Relaxed structures from a DFT study of these cases:
- Mo(C6H6)2 adsorbed on bare Pt(111)
- the reaction Mo(C6H6)2 → C12H11Mo* + H* (by C-H scission) on bare Pt(111)

They can include metastable forms and reference structures, such as a clean host or a free molecule. Learned potentials proposed many of the starting structures, and made any amorphous part.

A slab (C12H12MoPt64), relaxed in r2SCAN+rVV10 with the first 32 atoms held:
89
Lattice="11.1024 0 0 -5.5512 9.615 0 0 0 27.5" pbc="T T F"
Pt 0 1.602 6
Pt 2.776 1.602 6
Pt 5.551 1.602 6
Pt 8.327 1.602 6
Pt -1.388 4.006 6
Pt 1.388 4.006 6
Pt 4.163 4.006 6
Pt 6.939 4.006 6
Pt -2.776 6.41 6
Pt 0 6.41 6
Pt 2.776 6.41 6
Pt 5.551 6.41 6
Pt -4.163 8.814 6
Pt -1.388 8.814 6
Pt 1.388 8.814 6
Pt 4.163 8.814 6
Pt 1.388 0.801 8.266
Pt 4.163 0.801 8.266
Pt 6.939 0.801 8.266
Pt 9.715 0.801 8.266
Pt 0 3.205 8.266
Pt 2.776 3.205 8.266
Pt 5.551 3.205 8.266
Pt 8.327 3.205 8.266
Pt -1.388 5.609 8.266
Pt 1.388 5.609 8.266
Pt 4.163 5.609 8.266
Pt 6.939 5.609 8.266
Pt -2.776 8.012 8.266
Pt 0 8.012 8.266
Pt 2.776 8.012 8.266
Pt 5.551 8.012 8.266
Pt 0.001 -0.001 10.509
Pt 2.777 0 10.513
Pt -1.386 2.406 10.508
Pt 1.39 2.406 10.51
Pt 4.162 2.405 10.51
Pt 6.937 2.405 10.505
Pt -2.774 4.809 10.511
Pt 0.001 4.809 10.513
Pt 2.774 4.809 10.512
Pt 5.549 4.809 10.51
Pt -4.163 7.211 10.513
Pt -1.387 7.211 10.514
Pt 1.387 7.21 10.514
Pt 4.163 7.209 10.511
Pt 0 9.613 10.511
Pt 2.775 9.612 10.509
Pt 0.005 1.606 12.787
Pt 2.776 1.604 12.798
Pt 5.547 1.599 12.788
Pt 8.326 1.603 12.779
Pt -1.387 4.009 12.798
Pt 1.389 4.009 12.799
Pt 4.163 4.007 12.795
Pt 6.94 4.013 12.786
Pt -2.774 6.413 12.799
Pt 0 6.411 12.8
Pt 2.774 6.409 12.799
Pt 5.551 6.411 12.797
Pt -4.163 8.814 12.796
Pt -1.389 8.812 12.799
Pt 1.386 8.813 12.8
Pt 4.163 8.809 12.788
H 6.123 1.469 15.226
H -0.642 1.787 15.171
H 7.391 3.601 15.172
H 3.641 9.269 15.215
C 10.211 1.334 16.133
C 7.116 3.168 16.136
C 9.488 0.118 16.157
C 6.394 1.952 16.167
C -0.529 1.974 17.341
H 0.005 2.916 17.312
C 7.512 3.794 17.341
H 8.087 4.711 17.307
H 5.531 0.409 17.422
C 6.062 1.353 17.405
Mo 8.317 1.664 17.359
H 2.999 8.229 17.406
C 3.571 9.148 17.393
C 9.482 0.172 18.609
C 10.208 1.392 18.583
C 6.456 1.977 18.617
C 7.182 3.198 18.586
H -0.643 1.89 19.511
H 7.504 3.657 19.511
H 6.229 1.51 19.567
H 3.631 9.358 19.556

A slab (C12H12MoPt64), relaxed in r2SCAN+rVV10 with the first 32 atoms held:
89
Lattice="11.1024 0 0 -5.5512 9.615 0 0 0 27.5" pbc="T T F"
Pt 0 1.602 6
Pt 2.776 1.602 6
Pt 5.551 1.602 6
Pt 8.327 1.602 6
Pt -1.388 4.006 6
Pt 1.388 4.006 6
Pt 4.163 4.006 6
Pt 6.939 4.006 6
Pt -2.776 6.41 6
Pt 0 6.41 6
Pt 2.776 6.41 6
Pt 5.551 6.41 6
Pt -4.163 8.814 6
Pt -1.388 8.814 6
Pt 1.388 8.814 6
Pt 4.163 8.814 6
Pt 1.388 0.801 8.266
Pt 4.163 0.801 8.266
Pt 6.939 0.801 8.266
Pt 9.715 0.801 8.266
Pt 0 3.205 8.266
Pt 2.776 3.205 8.266
Pt 5.551 3.205 8.266
Pt 8.327 3.205 8.266
Pt -1.388 5.609 8.266
Pt 1.388 5.609 8.266
Pt 4.163 5.609 8.266
Pt 6.939 5.609 8.266
Pt -2.776 8.012 8.266
Pt 0 8.012 8.266
Pt 2.776 8.012 8.266
Pt 5.551 8.012 8.266
Pt -1.355 2.412 10.489
Pt 4.178 2.418 10.499
Pt 6.947 2.399 10.49
Pt 1.436 2.464 10.518
Pt -2.732 4.79 10.536
Pt 5.546 4.788 10.499
Pt 4.136 7.139 10.519
Pt -4.145 7.184 10.493
Pt -1.347 7.188 10.536
Pt -5.52 9.596 10.46
Pt -2.743 9.613 10.493
Pt 0.037 9.587 10.536
Pt 2.784 9.581 10.49
Pt 0.027 4.817 10.592
Pt 1.393 7.184 10.593
Pt 2.724 4.837 10.72
Pt 0.085 1.505 12.674
Pt 8.358 1.585 12.711
Pt 4.292 8.791 12.674
Pt 2.854 1.573 12.775
Pt 5.581 1.593 12.786
Pt 4.209 3.98 12.836
Pt 6.962 3.985 12.786
Pt -2.747 6.396 12.803
Pt 5.617 6.356 12.775
Pt -4.077 8.764 12.793
Pt -1.362 8.796 12.803
Pt -1.384 3.969 12.872
Pt 1.42 8.83 12.875
Pt -0.033 6.429 13.001
Pt 1.388 3.954 13.143
Pt 2.821 6.436 13.141
H 0.528 1.992 14.716
H 4.095 8.173 14.708
C 0.448 3.093 14.867
C -0.963 3.586 14.869
C 3.102 7.687 14.86
C 1.967 8.657 14.87
H 7.816 0.078 15.09
H 9.393 2.807 15.087
Mo 1.034 5.815 15.263
H -2.048 5.376 15.548
H -0.121 8.694 15.565
C -1.138 4.801 15.686
C 0.833 8.194 15.694
C 1.327 3.55 15.935
C 3.154 6.689 15.919
H 2.319 3.113 15.986
H 4.03 6.051 15.961
C -0.412 4.967 16.868
C 1.064 7.481 16.873
C 0.827 4.293 17.012
C 2.268 6.743 17.003
H -0.774 5.614 17.657
H 0.331 7.469 17.669
H 1.406 4.404 17.917
H 2.472 6.185 17.905

A slab (C12H12MoPt64), relaxed in r2SCAN+rVV10 with the first 32 atoms held:
89
Lattice="11.1024 0 0 -5.5512 9.615 0 0 0 27.5" pbc="T T F"
Pt 0 1.602 6
Pt 2.776 1.602 6
Pt 5.551 1.602 6
Pt 8.327 1.602 6
Pt -1.388 4.006 6
Pt 1.388 4.006 6
Pt 4.163 4.006 6
Pt 6.939 4.006 6
Pt -2.776 6.41 6
Pt 0 6.41 6
Pt 2.776 6.41 6
Pt 5.551 6.41 6
Pt -4.163 8.814 6
Pt -1.388 8.814 6
Pt 1.388 8.814 6
Pt 4.163 8.814 6
Pt 1.388 0.801 8.266
Pt 4.163 0.801 8.266
Pt 6.939 0.801 8.266
Pt 9.715 0.801 8.266
Pt 0 3.205 8.266
Pt 2.776 3.205 8.266
Pt 5.551 3.205 8.266
Pt 8.327 3.205 8.266
Pt -1.388 5.609 8.266
Pt 1.388 5.609 8.266
Pt 4.163 5.609 8.266
Pt 6.939 5.609 8.266
Pt -2.776 8.012 8.266
Pt 0 8.012 8.266
Pt 2.776 8.012 8.266
Pt 5.551 8.012 8.266
Pt 2.777 0 10.513
Pt 5.553 -0.001 10.513
Pt -1.388 2.404 10.506
Pt 1.389 2.404 10.508
Pt 4.165 2.406 10.512
Pt 6.94 2.403 10.508
Pt -2.775 4.812 10.507
Pt 0.003 4.812 10.508
Pt 2.779 4.812 10.51
Pt 5.549 4.811 10.508
Pt -4.163 7.212 10.513
Pt -1.386 7.213 10.513
Pt 1.39 7.213 10.515
Pt 4.164 7.213 10.515
Pt 2.777 9.612 10.513
Pt 5.552 9.611 10.511
Pt 0 1.599 12.783
Pt 2.779 1.604 12.793
Pt 5.551 1.604 12.795
Pt 8.328 1.602 12.793
Pt -1.384 4.01 12.781
Pt 1.395 4.013 12.786
Pt 4.166 4.01 12.796
Pt 6.936 4.011 12.779
Pt -2.772 6.416 12.797
Pt 0.002 6.415 12.8
Pt 2.779 6.415 12.801
Pt 5.554 6.414 12.799
Pt -4.161 8.815 12.799
Pt -1.386 8.816 12.799
Pt 1.389 8.816 12.803
Pt 4.165 8.814 12.805
H 0.122 1.723 15.209
H 7.791 2.338 15.245
H 0.593 4.159 15.17
H 8.218 4.783 15.191
C 0.528 3.645 16.131
C 0.262 2.255 16.153
C 7.865 2.888 16.183
C 8.111 4.282 16.152
C 0.668 4.364 17.341
H 0.843 5.432 17.314
H -2.631 6.069 17.324
H -0.086 0.514 17.398
H 7.599 1.143 17.44
C 0.143 1.572 17.388
C 7.759 2.214 17.424
Mo -1.343 3.296 17.384
C -2.846 5.008 17.358
C 0.287 2.289 18.604
C 7.898 2.939 18.636
C 0.547 3.685 18.582
C 8.149 4.336 18.604
H 0.623 4.234 19.512
H -2.818 4.881 19.529
H 0.178 1.777 19.552
H 7.84 2.423 19.586

A slab (C12H12MoPt64), relaxed in r2SCAN+rVV10 with the first 32 atoms held:
89
Lattice="11.1024 0 0 -5.5512 9.615 0 0 0 27.5" pbc="T T F"
Pt 0 1.602 6
Pt 2.776 1.602 6
Pt 5.551 1.602 6
Pt 8.327 1.602 6
Pt -1.388 4.006 6
Pt 1.388 4.006 6
Pt 4.163 4.006 6
Pt 6.939 4.006 6
Pt -2.776 6.41 6
Pt 0 6.41 6
Pt 2.776 6.41 6
Pt 5.551 6.41 6
Pt -4.163 8.814 6
Pt -1.388 8.814 6
Pt 1.388 8.814 6
Pt 4.163 8.814 6
Pt 1.388 0.801 8.266
Pt 4.163 0.801 8.266
Pt 6.939 0.801 8.266
Pt 9.715 0.801 8.266
Pt 0 3.205 8.266
Pt 2.776 3.205 8.266
Pt 5.551 3.205 8.266
Pt 8.327 3.205 8.266
Pt -1.388 5.609 8.266
Pt 1.388 5.609 8.266
Pt 4.163 5.609 8.266
Pt 6.939 5.609 8.266
Pt -2.776 8.012 8.266
Pt 0 8.012 8.266
Pt 2.776 8.012 8.266
Pt 5.551 8.012 8.266
Pt 2.787 0.026 10.501
Pt 5.565 0.009 10.493
Pt -1.358 2.381 10.533
Pt 6.949 2.393 10.5
Pt 0.03 4.787 10.536
Pt 5.533 4.82 10.548
Pt 8.327 4.795 10.484
Pt -1.386 7.21 10.483
Pt 1.393 7.204 10.501
Pt 4.154 7.198 10.541
Pt 6.922 7.198 10.494
Pt 11.088 0.008 10.559
Pt 1.403 2.407 10.554
Pt 4.156 2.411 10.575
Pt 2.771 4.772 10.578
Pt 2.815 9.589 10.559
Pt -1.424 4.006 12.749
Pt -4.117 8.798 12.702
Pt 5.605 1.562 12.82
Pt 8.357 1.579 12.805
Pt 6.966 3.98 12.786
Pt -2.749 6.395 12.768
Pt -0.037 6.427 12.778
Pt 2.711 6.425 12.786
Pt -1.359 8.797 12.783
Pt 1.38 8.825 12.786
Pt 0.043 1.627 12.913
Pt 2.815 1.565 12.931
Pt 4.269 3.92 12.921
Pt 5.596 6.416 12.905
Pt 1.384 4.051 13.027
Pt 4.171 8.752 12.987
C 2.088 1.427 14.942
C 0.727 2.036 14.854
Mo 3.271 5.13 14.906
C 5.563 7.049 14.908
C 0.742 3.528 15.003
C 4.431 8.022 14.954
H 2.102 0.347 15.098
H -0.26 3.949 15.089
H 6.555 7.491 15.054
H 2.26 7.874 15.364
H -0.042 1.536 15.456
C 3.198 7.344 15.502
H 4.668 8.96 15.473
H 6.171 5.084 15.646
C 3.08 2.112 15.72
C 5.359 5.802 15.675
H 4.011 1.591 15.922
C 1.664 4.105 16.007
C 2.812 3.318 16.36
C 3.327 6.571 16.699
H 1.216 4.752 16.756
C 4.471 5.77 16.781
H 3.403 3.562 17.229
H 2.551 6.53 17.455
H 4.634 5.093 17.609

A slab (C12H12MoPt64), relaxed in r2SCAN+rVV10 with the first 32 atoms held:
89
Lattice="11.1024 0 0 -5.5512 9.615 0 0 0 27.5" pbc="T T F"
Pt 0 1.602 6
Pt 2.776 1.602 6
Pt 5.551 1.602 6
Pt 8.327 1.602 6
Pt -1.388 4.006 6
Pt 1.388 4.006 6
Pt 4.163 4.006 6
Pt 6.939 4.006 6
Pt -2.776 6.41 6
Pt 0 6.41 6
Pt 2.776 6.41 6
Pt 5.551 6.41 6
Pt -4.163 8.814 6
Pt -1.388 8.814 6
Pt 1.388 8.814 6
Pt 4.163 8.814 6
Pt 1.388 0.801 8.266
Pt 4.163 0.801 8.266
Pt 6.939 0.801 8.266
Pt 9.715 0.801 8.266
Pt 0 3.205 8.266
Pt 2.776 3.205 8.266
Pt 5.551 3.205 8.266
Pt 8.327 3.205 8.266
Pt -1.388 5.609 8.266
Pt 1.388 5.609 8.266
Pt 4.163 5.609 8.266
Pt 6.939 5.609 8.266
Pt -2.776 8.012 8.266
Pt 0 8.012 8.266
Pt 2.776 8.012 8.266
Pt 5.551 8.012 8.266
Pt 5.549 0.001 10.512
Pt 8.33 0.001 10.512
Pt 1.388 2.399 10.51
Pt 4.163 2.401 10.512
Pt 6.939 2.404 10.514
Pt 9.715 2.401 10.512
Pt -0.001 4.807 10.506
Pt 2.777 4.807 10.506
Pt 5.553 4.809 10.512
Pt 8.325 4.809 10.512
Pt -4.163 7.213 10.512
Pt -1.392 7.213 10.51
Pt 1.388 7.213 10.506
Pt 4.167 7.213 10.511
Pt -5.549 9.613 10.512
Pt -2.778 9.613 10.512
Pt -0.003 1.597 12.8
Pt 2.779 1.597 12.8
Pt 5.552 1.603 12.801
Pt 8.326 1.603 12.801
Pt -1.396 4.001 12.789
Pt 1.388 3.993 12.78
Pt 4.172 4.001 12.79
Pt 6.939 4.005 12.801
Pt -2.782 6.41 12.8
Pt -0.011 6.416 12.78
Pt 2.787 6.416 12.78
Pt 5.557 6.41 12.8
Pt -4.163 8.813 12.8
Pt -1.391 8.819 12.8
Pt 1.388 8.823 12.79
Pt 4.166 8.819 12.8
H 1.401 3.101 15.768
C 1.395 4.184 15.753
H -0.774 4.34 15.758
H 3.562 4.365 15.766
C 0.162 4.887 15.769
C 2.62 4.902 15.774
C 0.153 6.307 15.75
C 2.613 6.321 15.754
H -0.788 6.843 15.763
H 3.548 6.868 15.77
C 1.379 7.024 15.771
H 1.372 8.107 15.76
Mo 1.383 5.606 17.559
H 2.552 3.402 19.303
H 0.052 3.487 19.281
C 0.625 4.405 19.324
C 2.043 4.356 19.332
H 3.876 5.522 19.299
C 2.795 5.56 19.331
H -1.123 5.695 19.277
C -0.042 5.658 19.32
C 2.128 6.813 19.324
C 0.71 6.862 19.321
H 2.701 7.73 19.281
H 0.202 7.816 19.28

A slab (C12H12MoPt64), relaxed in r2SCAN+rVV10 with the first 32 atoms held:
89
Lattice="11.1024 0 0 -5.5512 9.615 0 0 0 27.5" pbc="T T F"
Pt 0 1.602 6
Pt 2.776 1.602 6
Pt 5.551 1.602 6
Pt 8.327 1.602 6
Pt -1.388 4.006 6
Pt 1.388 4.006 6
Pt 4.163 4.006 6
Pt 6.939 4.006 6
Pt -2.776 6.41 6
Pt 0 6.41 6
Pt 2.776 6.41 6
Pt 5.551 6.41 6
Pt -4.163 8.814 6
Pt -1.388 8.814 6
Pt 1.388 8.814 6
Pt 4.163 8.814 6
Pt 1.388 0.801 8.266
Pt 4.163 0.801 8.266
Pt 6.939 0.801 8.266
Pt 9.715 0.801 8.266
Pt 0 3.205 8.266
Pt 2.776 3.205 8.266
Pt 5.551 3.205 8.266
Pt 8.327 3.205 8.266
Pt -1.388 5.609 8.266
Pt 1.388 5.609 8.266
Pt 4.163 5.609 8.266
Pt 6.939 5.609 8.266
Pt -2.776 8.012 8.266
Pt 0 8.012 8.266
Pt 2.776 8.012 8.266
Pt 5.551 8.012 8.266
Pt -0.001 0.001 10.511
Pt 5.556 -0.001 10.507
Pt 8.328 0 10.514
Pt -1.387 2.403 10.513
Pt 1.387 2.405 10.511
Pt 4.166 2.404 10.508
Pt 6.942 2.404 10.511
Pt -2.773 4.805 10.511
Pt 0.001 4.807 10.513
Pt 2.774 4.808 10.511
Pt 5.554 4.808 10.509
Pt -4.162 7.209 10.51
Pt -1.386 7.208 10.51
Pt 1.389 7.211 10.514
Pt 4.164 7.211 10.514
Pt -2.775 9.613 10.506
Pt 0.002 1.603 12.8
Pt 2.777 1.602 12.784
Pt 5.558 1.6 12.789
Pt 8.331 1.602 12.799
Pt -1.385 4.005 12.798
Pt 1.39 4.005 12.8
Pt 4.166 4.011 12.785
Pt 6.942 4.007 12.796
Pt -2.773 6.407 12.794
Pt 0.004 6.406 12.8
Pt 2.777 6.41 12.798
Pt 5.554 6.409 12.796
Pt -4.166 8.811 12.786
Pt -1.378 8.812 12.782
Pt 1.393 8.811 12.801
Pt 4.163 8.813 12.799
H 5.302 2.14 15.202
H -1.524 8.513 15.212
H -3.817 9.461 15.19
H 3.013 3.102 15.262
C -3.348 9.223 16.147
C 4.838 2.358 16.166
C 3.534 2.908 16.198
C -2.04 8.684 16.16
H 0.538 0.307 17.345
H 6.509 1.629 17.337
Mo 3.523 0.972 17.403
C 5.519 2.066 17.372
C 2.902 3.162 17.44
H -0.386 8.014 17.39
C -1.397 8.403 17.39
C -4.022 9.486 17.363
H 1.894 3.557 17.46
C 4.89 2.321 18.617
C -2.069 8.666 18.612
C -3.381 9.209 18.599
C 3.58 2.869 18.651
H 5.398 2.078 19.542
H -3.881 9.434 19.532
H 3.092 3.04 19.602
H -1.573 8.479 19.556

A slab (C12H12MoPt64), relaxed in r2SCAN+rVV10 with the first 32 atoms held:
89
Lattice="11.1024 0 0 -5.5512 9.615 0 0 0 27.5" pbc="T T F"
Pt 0 1.602 6
Pt 2.776 1.602 6
Pt 5.551 1.602 6
Pt 8.327 1.602 6
Pt -1.388 4.006 6
Pt 1.388 4.006 6
Pt 4.163 4.006 6
Pt 6.939 4.006 6
Pt -2.776 6.41 6
Pt 0 6.41 6
Pt 2.776 6.41 6
Pt 5.551 6.41 6
Pt -4.163 8.814 6
Pt -1.388 8.814 6
Pt 1.388 8.814 6
Pt 4.163 8.814 6
Pt 1.388 0.801 8.266
Pt 4.163 0.801 8.266
Pt 6.939 0.801 8.266
Pt 9.715 0.801 8.266
Pt 0 3.205 8.266
Pt 2.776 3.205 8.266
Pt 5.551 3.205 8.266
Pt 8.327 3.205 8.266
Pt -1.388 5.609 8.266
Pt 1.388 5.609 8.266
Pt 4.163 5.609 8.266
Pt 6.939 5.609 8.266
Pt -2.776 8.012 8.266
Pt 0 8.012 8.266
Pt 2.776 8.012 8.266
Pt 5.551 8.012 8.266
Pt 2.773 0.012 10.473
Pt 5.555 0.021 10.485
Pt 1.384 2.42 10.541
Pt 4.174 2.437 10.532
Pt 6.961 2.384 10.517
Pt -1.371 7.202 10.507
Pt 1.354 7.21 10.499
Pt 4.154 7.208 10.515
Pt 6.931 7.182 10.491
Pt 5.531 9.594 10.519
Pt -1.398 2.42 10.589
Pt -2.742 4.776 10.55
Pt 0.015 4.79 10.571
Pt 2.751 4.784 10.576
Pt 5.526 4.811 10.558
Pt 2.823 9.608 10.59
Pt 0.019 1.508 12.744
Pt -2.781 6.431 12.728
Pt 2.686 6.516 12.704
Pt -4.11 8.821 12.739
Pt 2.811 1.565 12.791
Pt 5.543 1.601 12.808
Pt 6.921 3.982 12.772
Pt -1.387 8.831 12.771
Pt 1.335 8.854 12.773
Pt 8.299 1.586 12.941
Pt -0.019 6.43 12.912
Pt 5.59 6.372 12.862
Pt -1.337 3.98 12.97
Pt 4.178 3.964 13.002
Pt 1.476 3.933 13.056
Pt 4.179 8.779 13.052
H 8.114 1.555 14.477
C 4.357 7.843 14.791
Mo 3.108 5.546 14.891
C 5.527 6.935 14.875
C 0.872 3.493 15.038
C -0.611 3.61 14.978
C -1.17 4.914 14.962
C -0.254 6.086 14.973
H 6.497 7.436 15.002
H 1.212 2.479 15.244
H -1.196 2.769 15.338
H -2.194 5.07 15.288
H -0.76 6.999 15.286
H 5.961 4.903 15.624
C 5.28 5.742 15.715
H 2.487 8.403 15.696
C 0.976 5.844 15.783
C 3.355 7.757 15.764
C 1.491 4.517 15.912
H 1.052 6.517 16.625
C 4.423 5.825 16.827
H 1.884 4.181 16.873
C 3.451 6.826 16.851
H 4.41 5.036 17.571
H 2.744 6.872 17.667

A slab (C12H12MoPt64), relaxed in r2SCAN+rVV10 with the first 32 atoms held:
89
Lattice="11.1024 0 0 -5.5512 9.615 0 0 0 27.5" pbc="T T F"
Pt 0 1.602 6
Pt 2.776 1.602 6
Pt 5.551 1.602 6
Pt 8.327 1.602 6
Pt -1.388 4.006 6
Pt 1.388 4.006 6
Pt 4.163 4.006 6
Pt 6.939 4.006 6
Pt -2.776 6.41 6
Pt 0 6.41 6
Pt 2.776 6.41 6
Pt 5.551 6.41 6
Pt -4.163 8.814 6
Pt -1.388 8.814 6
Pt 1.388 8.814 6
Pt 4.163 8.814 6
Pt 1.388 0.801 8.266
Pt 4.163 0.801 8.266
Pt 6.939 0.801 8.266
Pt 9.715 0.801 8.266
Pt 0 3.205 8.266
Pt 2.776 3.205 8.266
Pt 5.551 3.205 8.266
Pt 8.327 3.205 8.266
Pt -1.388 5.609 8.266
Pt 1.388 5.609 8.266
Pt 4.163 5.609 8.266
Pt 6.939 5.609 8.266
Pt -2.776 8.012 8.266
Pt 0 8.012 8.266
Pt 2.776 8.012 8.266
Pt 5.551 8.012 8.266
Pt 5.543 0.014 10.49
Pt -1.377 2.419 10.51
Pt 1.41 2.43 10.512
Pt 4.168 2.43 10.528
Pt 6.938 2.394 10.489
Pt -2.748 4.778 10.516
Pt -1.353 7.205 10.517
Pt 4.176 7.212 10.545
Pt 6.931 7.192 10.514
Pt -2.813 9.593 10.539
Pt 2.809 9.596 10.532
Pt 5.56 9.597 10.512
Pt 0.033 4.822 10.561
Pt 2.776 4.808 10.593
Pt 5.529 4.823 10.56
Pt 1.365 7.205 10.559
Pt 0.033 1.58 12.715
Pt -2.745 6.407 12.687
Pt 2.809 1.569 12.79
Pt 5.561 1.595 12.814
Pt 8.327 1.631 12.785
Pt 6.972 3.964 12.773
Pt 2.766 6.58 12.775
Pt -1.391 8.843 12.785
Pt 1.379 8.908 12.795
Pt -1.315 3.973 12.868
Pt 5.612 6.319 12.949
Pt -4.181 8.779 12.934
Pt 4.176 8.9 12.931
Pt 1.455 3.947 12.957
Pt 4.219 3.922 12.994
Pt 0.039 6.48 13.018
C -0.651 4.263 14.848
Mo 3.394 5.612 14.806
C 6.192 8.282 14.85
C 0.764 3.76 14.94
C -0.792 5.72 14.928
C 6.193 6.785 14.933
H 7.196 6.363 15.013
C 4.818 8.86 14.971
H -1.792 6.119 15.069
H 10.348 0.32 15.174
H 0.813 2.694 15.163
C 0.317 6.558 15.231
H -1.39 3.689 15.414
H 0.11 7.596 15.471
H -4.151 8.773 15.473
C 1.71 4.557 15.746
C 3.883 8.143 15.813
C 1.49 5.967 15.88
C 5.271 6.146 15.892
H 2.965 8.653 16.088
H 5.635 5.274 16.43
C 4.228 6.944 16.441
H 2.242 4.016 16.535
H 1.73 6.462 16.816
H 3.688 6.617 17.324
